Relaxed surfaces of Ti3C (Immm)

Miller indices refer to the conventional cell with roughly a = 3.1 Å, b = 4.2 Å, c = 9.0 Å. A slab's termination, or an adsorbate's site, needn't be the most stable one. Unless it was free, the lattice is the bulk crystal's, which may come from another functional.

A (001) slab (6 C and 18 Ti atoms), relaxed in r2SCAN:
24
Lattice="3.0825 0 0 0 8.3424 0 0 0 26.6365" pbc="T T F"
Ti 3.061 0.266 7.432
Ti 3.061 3.9 7.432
C 1.52 4.168 8.727
Ti 1.519 6.254 8.672
C 1.52 8.34 8.727
Ti 1.518 2.083 8.974
Ti 3.062 4.261 10.208
Ti 3.062 8.247 10.208
Ti 1.535 2.083 11.872
Ti 1.534 6.254 11.883
C 3.077 2.083 13.289
Ti 3.076 4.168 13.309
C 3.076 6.254 13.328
Ti 3.076 8.34 13.309
Ti 1.537 2.083 14.734
Ti 1.536 6.254 14.745
Ti 0.008 0.089 16.409
Ti 0.008 4.076 16.409
Ti 1.552 6.254 17.643
Ti 1.551 2.083 17.945
C 1.55 4.168 17.89
C 1.55 8.339 17.89
Ti 0.01 4.437 19.185
Ti 0.01 8.071 19.185

A (010) slab (7 C and 21 Ti atoms), relaxed in r2SCAN:
28
Lattice="3.0825 0 0 0 9.0836 0 0 0 27.2136" pbc="T T F"
C 1.541 4.542 7.215
Ti 0 0 7.481
Ti 0 3.16 7.478
Ti 0 5.924 7.478
Ti 1.541 1.431 9.36
Ti 1.541 4.542 9.406
Ti 1.541 7.653 9.36
C 0 0 9.483
Ti 0 0 11.536
Ti 0 3.111 11.524
C 1.541 4.542 11.501
Ti 0 5.972 11.524
C 0 0 13.607
Ti 1.541 1.428 13.607
Ti 1.541 4.542 13.607
Ti 1.541 7.655 13.607
Ti 0 0 15.677
Ti 0 3.111 15.69
C 1.541 4.542 15.712
Ti 0 5.972 15.69
C 0 0 17.731
Ti 1.541 4.542 17.808
Ti 1.541 1.431 17.853
Ti 1.541 7.653 17.853
Ti 0 0 19.733
Ti 0 3.16 19.735
Ti 0 5.924 19.735
C 1.541 4.542 19.999

A (011) slab (8 C and 24 Ti atoms), relaxed in r2SCAN:
32
Lattice="5.23 0 0 -1.8168 5.8913 0 0 0 29.8626" pbc="T T F"
Ti 3.321 4.274 8.094
Ti 4.299 1.307 8.173
Ti 1.66 0.455 9.246
Ti 0.668 3.463 9.261
C -1.038 4.527 9.85
Ti 3.272 2.664 10.482
Ti 2.4 5.536 10.495
C 2.489 0.767 11.153
C 1.531 3.688 11.176
Ti 0.802 1.839 11.748
Ti -0.139 4.809 11.696
Ti 3.344 1.033 13.034
Ti 2.42 3.971 13.046
Ti 0.614 0.206 14.338
Ti -0.283 3.122 14.346
C 4.14 1.275 14.943
C 3.269 4.235 14.92
Ti 2.462 2.389 15.517
Ti 1.564 5.304 15.525
Ti -0.242 1.539 16.816
Ti -1.166 4.477 16.828
Ti 1.377 3.671 18.115
Ti 2.317 0.701 18.166
C 0.647 1.822 18.686
C -0.31 4.743 18.71
Ti 4.136 2.846 19.38
Ti 3.192 5.865 19.368
C 3.217 0.983 20.013
Ti 1.511 2.047 20.602
Ti 0.518 5.055 20.616
Ti 3.109 4.204 21.69
Ti 4.087 1.237 21.769

A (103) slab (7 C and 21 Ti atoms), relaxed in r2SCAN:
28
Lattice="4.1712 0 0 -2.0856 6.4813 0 0 0 27.7853" pbc="T T F"
C 0 2.046 7.249
Ti 2.086 2.099 7.571
Ti 0 4.057 7.615
Ti 2.086 6.459 7.573
Ti 0 2.017 9.517
Ti 0 6.392 9.537
Ti 2.086 4.268 9.603
C 2.086 6.398 9.635
Ti 0 4.158 11.742
C 2.086 4.157 11.717
Ti 2.086 6.25 11.687
Ti 2.086 2.062 11.805
Ti 2.086 4.066 13.832
Ti 0 1.967 13.893
C 2.086 1.967 13.893
Ti 0 6.35 13.954
Ti 2.086 1.872 15.98
Ti 2.086 6.257 16.043
Ti 0 4.165 16.099
C 0 6.258 16.068
C 0 4.017 18.15
Ti 2.086 4.023 18.248
Ti 0 6.148 18.183
Ti 0 1.917 18.268
Ti 2.086 1.836 20.214
Ti 0 3.956 20.212
Ti 2.086 6.358 20.17
C 0 1.888 20.537
